Relaxed structures from a DFT study of these cases:
- the reaction O-H* + Hf(NMe2)4 → O-Hf(NMe2)3* + HNMe2 (Hf(NMe2)4 = tetrakis(dimethylamido)hafnium) at a full inhibitor layer of (dimethylamino)trimethylsilane (bound by SiMe3(NMe2) + H* → SiC3H9* + C2H7N; 2.0 per nm²), less one molecule per cell, on β-Si3N4(0001) with 6.0 OH and 6.0 NH per nm²
- the reaction N-H* + Hf(NMe2)4 → N-Hf(NMe2)3* + HNMe2 (Hf(NMe2)4 = tetrakis(dimethylamido)hafnium) at a full inhibitor layer of (dimethylamino)trimethylsilane (bound by SiMe3(NMe2) + H* → SiC3H9* + C2H7N; 2.0 per nm²), less one molecule per cell, on β-Si3N4(0001) with 6.0 OH and 6.0 NH per nm²
- tetrakis(dimethylamido)hafnium adsorbed on a full inhibitor layer of (dimethylamino)trimethylsilane (bound by SiMe3(NMe2) + H* → SiC3H9* + C2H7N; 2.0 per nm²), less one molecule per cell, on β-Si3N4(0001) with 6.0 OH and 6.0 NH per nm²
- the reaction O-[C3H9Si]* + Hf(NMe2)4 → O-Hf(NMe2)3* + [C3H9Si]NMe2 (Hf(NMe2)4 = tetrakis(dimethylamido)hafnium) at a full inhibitor layer of (dimethylamino)trimethylsilane (bound by SiMe3(NMe2) + H* → SiC3H9* + C2H7N; 2.0 per nm²), less one molecule per cell, on β-Si3N4(0001) with 6.0 OH and 6.0 NH per nm²
- the reaction O-[C3H9Si]* + Hf(NMe2)4 → O-Hf(NMe2)3* + [C3H9Si]NMe2 (Hf(NMe2)4 = tetrakis(dimethylamido)hafnium) at a full inhibitor layer of (dimethylamino)trimethylsilane (bound by SiMe3(NMe2) + H* → SiC3H9* + C2H7N; 2.0 per nm²) on β-Si3N4(0001) with 6.0 OH and 6.0 NH per nm²
- the reaction O-H* + Hf(NMe2)4 → O-Hf(NMe2)3* + HNMe2 (Hf(NMe2)4 = tetrakis(dimethylamido)hafnium) at a full inhibitor layer of (dimethylamino)trimethylsilane (bound by SiMe3(NMe2) + H* → SiC3H9* + C2H7N; 2.0 per nm²) on β-Si3N4(0001) with 6.0 OH and 6.0 NH per nm²
- tetrakis(dimethylamido)hafnium adsorbed on a full inhibitor layer of (dimethylamino)trimethylsilane (bound by SiMe3(NMe2) + H* → SiC3H9* + C2H7N; 2.0 per nm²) on β-Si3N4(0001) with 6.0 OH and 6.0 NH per nm²
- the reaction N-H* + Hf(NMe2)4 → N-Hf(NMe2)3* + HNMe2 (Hf(NMe2)4 = tetrakis(dimethylamido)hafnium) at a full inhibitor layer of (dimethylamino)trimethylsilane (bound by SiMe3(NMe2) + H* → SiC3H9* + C2H7N; 2.0 per nm²) on β-Si3N4(0001) with 6.0 OH and 6.0 NH per nm²

They can include metastable forms and reference structures, such as a clean host or a free molecule. Learned potentials proposed many of the starting structures, and made any amorphous part.

A slab (C12H69HfN63O9Si47), relaxed in r2SCAN+rVV10 with the first 60 atoms held:
201
Lattice="13.1581 0 0 -6.5791 11.3953 0 0 0 30" pbc="T T F"
H 10.907 0.976 6
H 6.859 1.361 6
H 1.971 1.461 6
H 4.328 4.775 6
H 0.28 5.159 6
H 8.55 5.26 6
H -2.251 8.573 6
H 6.859 8.958 6
H 1.971 9.058 6
H 4.546 1.866 6.36
H -0.657 2.727 6.36
H 9.269 3.005 6.359
H -2.033 5.664 6.36
H 5.922 6.525 6.36
H 2.689 6.803 6.359
H 4.546 9.463 6.36
H -0.657 10.323 6.36
H -3.89 10.602 6.359
N 8.772 0 7.197
Si 10.487 0.212 7.197
Si 7.731 1.379 7.197
Si 1.52 2.207 7.197
N -0.203 2.392 7.197
N 4.609 2.426 7.197
N 8.752 2.779 7.197
N 2.193 3.798 7.197
Si 3.908 4.011 7.197
Si 1.152 5.177 7.197
Si 8.099 6.006 7.197
N -1.97 6.225 7.197
N 6.376 6.191 7.197
N 2.173 6.577 7.197
N -4.386 7.597 7.197
Si -2.672 7.809 7.197
Si 7.731 8.975 7.197
Si 1.52 9.804 7.197
N -0.203 9.989 7.197
N 4.609 10.023 7.197
N -4.406 10.375 7.197
N 4.386 0 8.649
N 10.985 1.02 8.649
N 1.97 1.372 8.649
N 6.783 1.406 8.649
Si 5.059 1.591 8.649
Si -1.152 2.42 8.649
Si 9.251 3.586 8.649
N -2.193 3.799 8.649
N 4.406 4.818 8.649
N 0.203 5.205 8.649
N 8.549 5.171 8.649
Si -1.52 5.389 8.649
Si 5.427 6.218 8.649
Si 2.672 7.384 8.649
N 4.386 7.597 8.649
N -2.173 8.617 8.649
N 1.97 8.969 8.649
N 6.782 9.003 8.649
Si 5.059 9.188 8.649
Si -1.152 10.017 8.649
Si -3.908 11.183 8.649
N 8.77 0.001 10.117
Si 10.491 0.2 10.104
Si 7.739 1.39 10.097
Si 1.507 2.211 10.092
N -0.219 2.393 10.1
N 4.616 2.412 10.102
N 8.765 2.789 10.095
N 2.191 3.801 10.121
Si 3.911 4 10.101
Si 1.159 5.19 10.098
Si 8.087 6.007 10.094
N -1.963 6.208 10.104
N 6.36 6.192 10.1
N 2.187 6.588 10.096
N 8.77 7.597 10.12
Si -2.668 7.796 10.101
Si 7.737 8.986 10.099
Si 1.509 9.807 10.094
N -0.219 9.988 10.097
N 4.618 10.008 10.105
N -4.392 10.385 10.095
N 1.977 1.383 11.531
N 6.799 1.432 11.548
N 0.218 5.224 11.55
N 8.553 5.178 11.535
N 1.973 8.979 11.536
Si -3.905 11.199 11.549
N 10.979 1.001 11.557
Si 5.08 1.586 11.565
Si -1.158 2.395 11.567
Si 9.249 3.597 11.556
N 4.401 4.802 11.557
Si -1.502 5.378 11.566
Si 5.421 6.203 11.566
Si 2.671 7.401 11.555
N -2.174 8.595 11.557
N 6.8 9.026 11.554
Si 5.079 9.188 11.574
Si -1.156 9.997 11.564
N 10.967 3.791 11.666
N 4.389 7.597 11.669
N -2.188 11.392 11.663
N -0.135 2.386 12.927
N 6.444 6.193 12.924
N -0.135 9.995 12.923
Si 10.492 0.244 13.044
Si 7.727 1.336 13.014
Si 1.545 2.209 12.996
N 4.577 2.447 12.985
N 8.754 2.725 12.965
Si 3.902 4.03 13.023
Si 1.145 5.14 13.015
Si 8.123 6.01 12.998
N -2 6.237 12.988
N 2.174 6.523 12.955
Si -2.675 7.82 13.021
Si 7.732 8.939 13.016
Si 1.546 9.813 12.997
N 4.59 10.054 12.991
N -4.392 10.321 12.956
N -4.375 7.587 13.144
N 2.205 11.388 13.148
N 2.201 3.789 13.161
H 4.07 1.82 13.612
H 9.55 2.608 13.592
H -2.51 5.61 13.612
H 2.945 6.454 13.616
H 4.119 9.425 13.641
H -3.601 10.225 13.59
H -0.604 2.664 13.781
H 5.991 6.498 13.776
H -0.575 10.368 13.754
H 1.913 0.391 14.12
H 5.978 1.94 14.141
H 8.469 4.204 14.148
H -0.589 5.757 14.157
H 1.828 8.021 14.203
O 10.928 1.118 14.33
O 2.085 1.341 14.278
O 6.734 1.344 14.313
O 4.375 4.916 14.299
O 0.173 5.17 14.328
O 8.647 5.154 14.296
O -2.215 8.703 14.301
O 2.051 8.964 14.307
H 6.069 9.61 14.251
O 6.793 8.967 14.354
H 0.702 3.284 15.944
H -1.733 11.185 15.906
H 7.7 2.773 16.023
Si 4.364 4.909 15.962
Si -2.198 8.748 15.962
H 0.46 1.545 16.092
H 3.438 2.611 16.122
H 6.82 5.262 16.122
H 4.754 8.932 16.06
H 3.348 10 16.114
H -3.461 10.89 16.134
H 9.347 3.393 16.217
H 1.94 5.453 16.151
H 5.962 6.799 16.176
H 2.927 6.919 16.186
H -0.301 7.16 16.185
H -4.538 8.003 16.246
H 0.268 8.827 16.172
Hf 10.936 1.169 16.342
H 5.199 2.594 16.304
H -3.444 6.629 16.311
C -2.462 10.539 16.408
C 5.927 5.757 16.511
C 2.875 5.879 16.524
C -0.526 8.17 16.538
C 0.317 2.502 16.611
C 4.289 3.145 16.557
C -3.565 7.671 16.619
C 8.566 2.785 16.696
C 4.236 9.681 16.677
H 7.167 0.498 16.843
N -1.08 2.716 16.946
H -0.996 4.824 16.929
N 9.045 1.442 16.972
H 6.902 9.714 17.049
N 5.096 10.805 16.997
C 8.016 0.596 17.533
H 0.954 2.476 17.508
H -2.347 10.701 17.483
H 4.181 3.107 17.644
H 8.28 3.317 17.616
C -1.293 3.994 17.586
H 5.997 5.769 17.602
H 2.819 5.902 17.616
H -0.475 8.155 17.631
H 3.875 9.168 17.581
H -3.592 7.698 17.712
C 6.308 10.398 17.673
H 1.83 10.994 17.739
H -2.342 4.125 17.855
H -6.234 11.266 17.914
H 7.633 1.007 18.478
H -0.699 4.079 18.506
H 6.082 9.875 18.613

A slab (C14H76HfN64O9Si47), relaxed in r2SCAN+rVV10 with the first 60 atoms held:
211
Lattice="13.1581 0 0 -6.5791 11.3953 0 0 0 27.5" pbc="T T F"
H 10.907 0.976 6
H 6.859 1.361 6
H 1.971 1.461 6
H 4.328 4.775 6
H 0.28 5.159 6
H 8.55 5.26 6
H -2.251 8.573 6
H 6.859 8.958 6
H 1.971 9.058 6
H 4.546 1.866 6.36
H -0.657 2.727 6.36
H 9.269 3.005 6.359
H -2.033 5.664 6.36
H 5.922 6.525 6.36
H 2.689 6.803 6.359
H 4.546 9.463 6.36
H -0.657 10.323 6.36
H -3.89 10.602 6.359
N 8.772 0 7.197
Si 10.487 0.212 7.197
Si 7.731 1.379 7.197
Si 1.52 2.207 7.197
N -0.203 2.392 7.197
N 4.609 2.426 7.197
N 8.752 2.779 7.197
N 2.193 3.798 7.197
Si 3.908 4.011 7.197
Si 1.152 5.177 7.197
Si 8.099 6.006 7.197
N -1.97 6.225 7.197
N 6.376 6.191 7.197
N 2.173 6.577 7.197
N -4.386 7.597 7.197
Si -2.672 7.809 7.197
Si 7.731 8.975 7.197
Si 1.52 9.804 7.197
N -0.203 9.989 7.197
N 4.609 10.023 7.197
N -4.406 10.375 7.197
N 4.386 0 8.649
N 10.985 1.02 8.649
N 1.97 1.372 8.649
N 6.783 1.406 8.649
Si 5.059 1.591 8.649
Si -1.152 2.42 8.649
Si 9.251 3.586 8.649
N -2.193 3.799 8.649
N 4.406 4.818 8.649
N 0.203 5.205 8.649
N 8.549 5.171 8.649
Si -1.52 5.389 8.649
Si 5.427 6.218 8.649
Si 2.672 7.384 8.649
N 4.386 7.597 8.649
N -2.173 8.617 8.649
N 1.97 8.969 8.649
N 6.782 9.003 8.649
Si 5.059 9.188 8.649
Si -1.152 10.017 8.649
Si -3.908 11.183 8.649
Si 10.493 0.205 10.1
Si 7.739 1.377 10.091
Si 1.509 2.214 10.1
N -0.219 2.396 10.103
N 4.616 2.418 10.095
N 8.754 2.79 10.106
N 2.19 3.807 10.121
Si 3.91 4.002 10.092
Si 1.155 5.193 10.102
Si 8.095 6.007 10.108
N -1.964 6.205 10.106
N 6.366 6.196 10.095
N 2.185 6.589 10.098
N -4.383 7.597 10.115
Si -2.665 7.796 10.105
Si 7.738 8.983 10.093
Si 1.508 9.806 10.089
N -0.218 9.978 10.1
N 4.622 10.016 10.096
N -4.409 10.391 10.101
N 2.199 11.391 10.102
N 6.787 1.331 11.523
N 1.997 1.414 11.548
Si 5.075 1.557 11.538
N 4.402 4.825 11.535
Si 5.408 6.225 11.536
N 1.98 8.98 11.529
N 6.79 8.984 11.536
N 10.98 1.008 11.555
Si -1.155 2.405 11.577
Si 9.222 3.593 11.581
N 0.219 5.237 11.562
N 8.527 5.185 11.576
Si -1.511 5.375 11.573
Si 2.671 7.406 11.551
N -2.183 8.589 11.57
Si 5.079 9.197 11.555
Si -1.175 10.001 11.559
Si -3.922 11.212 11.561
N -2.207 11.38 11.607
N 10.953 3.791 11.673
N 4.386 7.61 11.654
N -0.108 2.41 12.926
N 4.605 2.447 12.907
N 8.649 2.729 12.94
N -0.171 9.987 12.943
N -4.465 10.362 12.937
Si 10.465 0.24 13.015
Si 7.708 1.321 12.988
Si 1.58 2.232 13.019
Si 3.936 3.991 12.98
Si 1.162 5.162 13.023
Si 8.088 6.003 13.046
N -2.037 6.231 12.985
N 6.368 6.233 12.983
N 2.187 6.548 12.971
Si -2.715 7.818 13.024
Si 7.727 8.975 13
Si 1.515 9.803 12.981
N 4.576 10.053 12.971
N 8.744 7.597 13.136
N 2.188 11.369 13.108
N 2.242 3.833 13.168
H -2.49 5.593 13.638
H 2.951 6.47 13.64
H 6.11 7.041 13.554
H 4.085 9.423 13.604
H 4.942 2.045 13.774
H -0.569 2.728 13.77
H 8.877 3.186 13.817
H -0.683 9.648 13.753
H -4.195 10.803 13.81
H 5.457 5.257 13.91
H -0.57 5.749 14.199
H 1.816 8.011 14.167
H 6.009 9.577 14.181
O 10.951 1.072 14.306
O 6.747 1.329 14.334
O 4.627 4.781 14.267
O 0.205 5.177 14.346
O -2.177 8.63 14.332
O 6.731 8.931 14.302
O 1.963 8.966 14.315
O 2.062 1.425 14.363
O 8.48 5.169 14.382
H 6.594 0.43 14.648
H 2.612 2.002 14.931
H 3.951 7.897 14.966
H 7.708 5.102 15.093
H 5.35 7.098 15.671
H 0.236 0.356 15.894
H 10.566 3.563 15.865
C 4.342 7.467 15.899
Si 11.056 1.138 15.95
H 6.961 2.843 16.005
H -0.859 3.295 16.027
H -2.712 6.12 16.041
Si -2.229 8.549 15.991
H 3.73 0.772 16.103
H 1.518 7.107 16.207
H -4.694 8.611 16.185
H 0.138 9.296 16.151
H 8.609 1.061 16.348
H -0.985 6.413 16.305
H -4.033 10.237 16.266
H -0.98 10.662 16.327
H 5.272 1.582 16.39
C 11.319 2.939 16.357
N 6.744 4.913 16.366
N 3.514 6.416 16.444
H 5.749 10.439 16.397
H 2.728 10.838 16.366
C 12.513 0.116 16.497
N 3.607 2.859 16.519
C -1.989 6.782 16.528
Hf 4.586 4.705 16.579
H 4.469 8.303 16.606
C -3.866 9.203 16.58
C -0.816 9.612 16.583
C 9.472 0.478 16.68
C 4.225 1.556 16.696
C 7.294 3.599 16.719
H 8.392 3.612 16.676
H 1.609 2.156 16.775
H 1.822 3.887 16.98
C 2.254 6.861 16.985
H 8.408 6.016 17.074
H 6.878 6.895 17.113
C 2.296 2.918 17.166
C 7.331 5.912 17.266
H 11.25 3.127 17.432
H 12.759 0.307 17.546
H 1.818 6.081 17.613
H -2.139 6.685 17.607
H 2.381 7.76 17.607
H 4.189 1.215 17.743
H 7.025 3.284 17.741
H -3.924 9.18 17.672
H -0.716 9.565 17.671
H 9.495 0.5 17.772
H 2.37 2.773 18.254
H 7.199 5.641 18.321
N 4.625 4.798 18.639
H 4.404 6.884 18.786
H 4.902 2.735 18.961
C 4.552 6.013 19.425
C 4.848 3.671 19.519
H 5.47 6.177 20.012
H 5.789 3.772 20.085
H 3.721 5.976 20.147
H 4.043 3.57 20.265

A slab (C14H76HfN64O9Si47), relaxed in r2SCAN+rVV10 with the first 60 atoms held:
211
Lattice="13.1581 0 0 -6.5791 11.3953 0 0 0 27.5" pbc="T T F"
H 10.907 0.976 6
H 6.859 1.361 6
H 1.971 1.461 6
H 4.328 4.775 6
H 0.28 5.159 6
H 8.55 5.26 6
H -2.251 8.573 6
H 6.859 8.958 6
H 1.971 9.058 6
H 4.546 1.866 6.36
H -0.657 2.727 6.36
H 9.269 3.005 6.359
H -2.033 5.664 6.36
H 5.922 6.525 6.36
H 2.689 6.803 6.359
H 4.546 9.463 6.36
H -0.657 10.323 6.36
H -3.89 10.602 6.359
N 8.772 0 7.197
Si 10.487 0.212 7.197
Si 7.731 1.379 7.197
Si 1.52 2.207 7.197
N -0.203 2.392 7.197
N 4.609 2.426 7.197
N 8.752 2.779 7.197
N 2.193 3.798 7.197
Si 3.908 4.011 7.197
Si 1.152 5.177 7.197
Si 8.099 6.006 7.197
N -1.97 6.225 7.197
N 6.376 6.191 7.197
N 2.173 6.577 7.197
N -4.386 7.597 7.197
Si -2.672 7.809 7.197
Si 7.731 8.975 7.197
Si 1.52 9.804 7.197
N -0.203 9.989 7.197
N 4.609 10.023 7.197
N -4.406 10.375 7.197
N 4.386 0 8.649
N 10.985 1.02 8.649
N 1.97 1.372 8.649
N 6.783 1.406 8.649
Si 5.059 1.591 8.649
Si -1.152 2.42 8.649
Si 9.251 3.586 8.649
N -2.193 3.799 8.649
N 4.406 4.818 8.649
N 0.203 5.205 8.649
N 8.549 5.171 8.649
Si -1.52 5.389 8.649
Si 5.427 6.218 8.649
Si 2.672 7.384 8.649
N 4.386 7.597 8.649
N -2.173 8.617 8.649
N 1.97 8.969 8.649
N 6.782 9.003 8.649
Si 5.059 9.188 8.649
Si -1.152 10.017 8.649
Si -3.908 11.183 8.649
N 8.77 0.002 10.119
Si 10.49 0.199 10.101
Si 7.738 1.391 10.098
Si 1.508 2.209 10.095
N -0.219 2.39 10.099
N 4.617 2.411 10.103
N 8.765 2.791 10.097
N 2.19 3.799 10.12
Si 3.911 3.999 10.106
Si 1.158 5.189 10.096
Si 8.089 6.007 10.096
N -1.964 6.209 10.103
N 6.362 6.191 10.101
N 2.183 6.587 10.093
N -4.388 7.599 10.12
Si -2.668 7.797 10.101
Si 7.738 8.987 10.098
Si 1.508 9.806 10.095
N -0.219 9.987 10.099
N 4.617 10.008 10.103
N -4.393 10.386 10.095
N 1.974 1.381 11.536
N 6.799 1.429 11.549
N 0.216 5.229 11.546
N 8.564 5.188 11.539
N 1.973 8.977 11.536
N 6.797 9.021 11.549
N 10.983 0.997 11.558
Si 5.078 1.588 11.57
Si -1.157 2.397 11.565
Si 9.249 3.604 11.556
N 4.396 4.798 11.562
Si -1.504 5.381 11.565
Si 5.417 6.195 11.564
Si 2.669 7.398 11.551
N -2.177 8.596 11.558
Si 5.077 9.175 11.563
Si -1.156 9.996 11.566
Si -3.904 11.198 11.552
N -2.19 3.792 11.668
N 4.384 7.591 11.652
N -2.187 11.392 11.665
N -0.134 2.394 12.925
N 6.43 6.179 12.926
N -0.134 9.986 12.926
N -4.395 10.318 12.95
Si 10.483 0.221 13.021
Si 7.728 1.338 13.012
Si 1.547 2.212 12.999
N 4.579 2.448 12.988
N 8.754 2.727 12.962
Si 3.907 4.036 13.046
Si 1.148 5.141 13.008
Si 8.106 6.011 13.004
N -2.007 6.241 12.987
N 2.179 6.524 12.959
Si -2.683 7.824 13.021
Si 7.724 8.943 13.016
Si 1.546 9.805 13.002
N 4.578 10.035 12.985
N 2.203 11.385 13.148
N 2.2 3.791 13.157
N 8.773 7.588 13.158
H 4.091 1.819 13.627
H 9.537 2.644 13.608
H -2.507 5.613 13.617
H 2.978 6.406 13.583
H 4.076 9.406 13.614
H -3.62 10.242 13.606
H -0.576 2.771 13.754
H 5.909 6.184 13.797
H -0.585 10.308 13.772
H -0.594 5.755 14.148
H 6.001 9.598 14.141
H 1.862 0.415 14.184
H 6.019 1.977 14.185
H 8.414 4.215 14.19
H 1.914 8.003 14.162
O 10.954 1.097 14.301
O 2.065 1.361 14.304
O 6.759 1.355 14.328
O 4.372 4.939 14.312
O 0.163 5.159 14.314
O 8.606 5.163 14.317
O -2.207 8.706 14.299
O 2.079 8.955 14.301
O 6.762 9.015 14.329
H 3.927 4.835 15.257
H 1.836 6.161 15.819
H 1.642 3.769 15.918
Si 11.025 1.151 15.958
H -1.248 3.463 15.991
H 10.146 3.491 15.975
H 6.25 5.794 16.007
H 5.865 7.523 16.019
Si -2.22 8.692 15.961
H 0.325 0.912 16.102
H 7.703 2.855 16.142
H -3.244 6.433 16.094
H -4.609 9.377 16.131
H 0.248 8.871 16.174
H -0.49 10.468 16.151
H 6.127 10.729 16.247
H -3.536 10.781 16.193
H 8.616 0.625 16.277
H -1.491 6.346 16.322
H 3.021 10.567 16.349
C 11.015 2.967 16.383
C 12.623 0.387 16.527
H 3.234 6.985 16.549
C -0.614 9.445 16.522
C -3.655 9.742 16.519
C 9.563 0.224 16.646
H 5.708 1.403 16.637
C 6.361 6.726 16.586
C -2.385 6.933 16.553
H 7.438 6.953 16.604
H 2.88 2.799 16.704
N 3.275 4.877 16.7
C 2.542 6.145 16.658
C 2.341 3.748 16.761
C 7.566 3.315 17.13
H 7.919 4.347 17.078
H 11.007 3.126 17.464
N 6.18 3.264 17.543
H 12.703 0.442 17.618
C 5.675 1.904 17.613
H 1.943 6.313 17.567
H -2.522 6.899 17.637
H -0.57 9.491 17.614
H -3.722 9.756 17.611
H 9.548 0.265 17.739
H 1.747 3.755 17.687
H 8.212 2.77 17.834
N 5.808 6.57 17.923
H 4.635 1.89 17.964
Hf 4.929 4.772 18.028
H 6.262 1.293 18.315
H 5.395 8.61 18.266
C 5.928 7.761 18.723
H 6.98 8.065 18.838
H 3.118 6.247 19.609
H 5.515 7.591 19.72
N 4.17 4.438 19.87
C 3.221 5.432 20.337
H 5.07 2.636 20.437
H 2.219 5.005 20.493
C 4.329 3.348 20.805
H 3.385 2.806 20.964
H 3.542 5.887 21.285
H 4.667 3.707 21.788

A slab (C14H76HfN64O9Si47), relaxed in r2SCAN+rVV10 with the first 60 atoms held:
211
Lattice="13.1581 0 0 -6.5791 11.3953 0 0 0 27.5" pbc="T T F"
H 10.907 0.976 6
H 6.859 1.361 6
H 1.971 1.461 6
H 4.328 4.775 6
H 0.28 5.159 6
H 8.55 5.26 6
H -2.251 8.573 6
H 6.859 8.958 6
H 1.971 9.058 6
H 4.546 1.866 6.36
H -0.657 2.727 6.36
H 9.269 3.005 6.359
H -2.033 5.664 6.36
H 5.922 6.525 6.36
H 2.689 6.803 6.359
H 4.546 9.463 6.36
H -0.657 10.323 6.36
H -3.89 10.602 6.359
N 8.772 0 7.197
Si 10.487 0.212 7.197
Si 7.731 1.379 7.197
Si 1.52 2.207 7.197
N -0.203 2.392 7.197
N 4.609 2.426 7.197
N 8.752 2.779 7.197
N 2.193 3.798 7.197
Si 3.908 4.011 7.197
Si 1.152 5.177 7.197
Si 8.099 6.006 7.197
N -1.97 6.225 7.197
N 6.376 6.191 7.197
N 2.173 6.577 7.197
N -4.386 7.597 7.197
Si -2.672 7.809 7.197
Si 7.731 8.975 7.197
Si 1.52 9.804 7.197
N -0.203 9.989 7.197
N 4.609 10.023 7.197
N -4.406 10.375 7.197
N 4.386 0 8.649
N 10.985 1.02 8.649
N 1.97 1.372 8.649
N 6.783 1.406 8.649
Si 5.059 1.591 8.649
Si -1.152 2.42 8.649
Si 9.251 3.586 8.649
N -2.193 3.799 8.649
N 4.406 4.818 8.649
N 0.203 5.205 8.649
N 8.549 5.171 8.649
Si -1.52 5.389 8.649
Si 5.427 6.218 8.649
Si 2.672 7.384 8.649
N 4.386 7.597 8.649
N -2.173 8.617 8.649
N 1.97 8.969 8.649
N 6.782 9.003 8.649
Si 5.059 9.188 8.649
Si -1.152 10.017 8.649
Si -3.908 11.183 8.649
Si 10.493 0.205 10.099
Si 7.74 1.376 10.09
Si 1.509 2.214 10.1
N -0.219 2.396 10.103
N 4.616 2.418 10.095
N 8.754 2.79 10.106
N 2.191 3.807 10.122
Si 3.91 4.001 10.092
Si 1.155 5.193 10.102
Si 8.096 6.006 10.109
N -1.964 6.205 10.106
N 6.366 6.196 10.095
N 2.185 6.589 10.098
N -4.383 7.596 10.116
Si -2.664 7.795 10.105
Si 7.738 8.983 10.093
Si 1.508 9.806 10.089
N -0.219 9.978 10.101
N 4.622 10.016 10.096
N -4.409 10.391 10.101
N 2.199 11.391 10.103
N 6.787 1.329 11.523
N 1.996 1.413 11.548
Si 5.075 1.556 11.537
N 4.402 4.825 11.536
Si 5.408 6.225 11.535
N 1.98 8.98 11.529
N 6.79 8.983 11.536
N 10.98 1.008 11.555
Si -1.155 2.406 11.576
Si 9.222 3.592 11.581
N 0.219 5.238 11.563
N 8.526 5.185 11.577
Si -1.511 5.374 11.573
Si 2.671 7.407 11.55
N -2.183 8.589 11.571
Si 5.08 9.197 11.555
Si -1.175 10.001 11.559
Si -3.922 11.211 11.561
N -2.207 11.38 11.606
N 10.953 3.791 11.672
N 4.385 7.611 11.653
N -0.108 2.413 12.926
N 4.603 2.445 12.906
N 8.65 2.729 12.941
N -0.172 9.99 12.945
N -4.465 10.36 12.937
Si 10.465 0.24 13.015
Si 7.708 1.322 12.988
Si 1.58 2.233 13.018
Si 3.938 3.99 12.98
Si 1.162 5.162 13.023
Si 8.087 6 13.05
N -2.037 6.23 12.985
N 6.366 6.233 12.985
N 2.188 6.548 12.971
Si -2.715 7.817 13.025
Si 7.728 8.974 13.001
Si 1.514 9.804 12.981
N 4.575 10.052 12.97
N 8.743 7.596 13.138
N 2.188 11.369 13.107
N 2.242 3.833 13.171
H -2.495 5.592 13.635
H 2.954 6.469 13.639
H 6.111 7.045 13.552
H 4.083 9.422 13.602
H -0.683 9.634 13.75
H 4.945 2.046 13.773
H -0.568 2.735 13.769
H 8.858 3.201 13.815
H -4.192 10.8 13.809
H 5.461 5.263 13.901
H -0.574 5.748 14.195
H 1.815 8.007 14.158
H 6.007 9.576 14.178
O 10.954 1.069 14.305
O 6.746 1.33 14.332
O 4.635 4.779 14.265
O 0.204 5.18 14.345
O -2.175 8.629 14.331
O 6.73 8.931 14.301
O 1.959 8.961 14.313
O 2.061 1.423 14.363
O 8.474 5.164 14.382
H 6.566 0.428 14.621
H 2.612 1.998 14.928
H 3.927 7.932 15.018
H 7.696 5.092 15.106
H 5.343 7.107 15.657
H 0.235 0.359 15.896
Si 11.056 1.144 15.949
H 10.568 3.568 15.851
C 4.342 7.471 15.924
H 7.01 2.834 16.013
H -0.857 3.301 16.018
H -2.713 6.118 16.03
Si -2.226 8.546 15.991
H 3.768 0.772 16.075
H 0.143 9.285 16.148
H -4.692 8.624 16.181
H 8.606 1.056 16.329
C 11.319 2.946 16.348
H -0.988 6.408 16.304
H 1.549 7.156 16.253
H -4.018 10.245 16.273
H -0.967 10.654 16.337
H 5.304 1.589 16.37
N 6.767 4.905 16.355
H 5.747 10.445 16.408
H 2.737 10.84 16.387
C 12.513 0.123 16.501
N 3.629 2.851 16.521
N 3.524 6.403 16.451
C -1.992 6.777 16.524
Hf 4.603 4.696 16.573
C -3.86 9.207 16.581
C -0.808 9.601 16.586
C 9.471 0.488 16.68
C 4.258 1.551 16.679
C 7.325 3.598 16.725
H 8.423 3.624 16.699
H 4.489 8.282 16.656
H 1.647 2.112 16.793
H 1.828 3.849 16.986
C 2.271 6.836 17.017
H 8.42 6.023 17.061
H 6.887 6.895 17.084
C 2.321 2.89 17.176
C 7.344 5.917 17.249
H 11.248 3.14 17.422
H 12.76 0.32 17.548
H 1.812 6.022 17.583
H -2.148 6.676 17.602
H 4.227 1.194 17.72
H 7.043 3.289 17.745
H 2.412 7.683 17.706
H -3.921 9.177 17.673
H -0.706 9.547 17.673
H 9.486 0.533 17.772
H 2.403 2.753 18.264
H 7.207 5.654 18.305
N 4.654 4.783 18.635
H 4.479 6.874 18.779
H 4.908 2.717 18.96
C 4.603 6 19.419
C 4.872 3.656 19.516
H 5.522 6.145 20.009
H 5.819 3.747 20.072
H 3.768 5.983 20.137
H 4.073 3.568 20.27
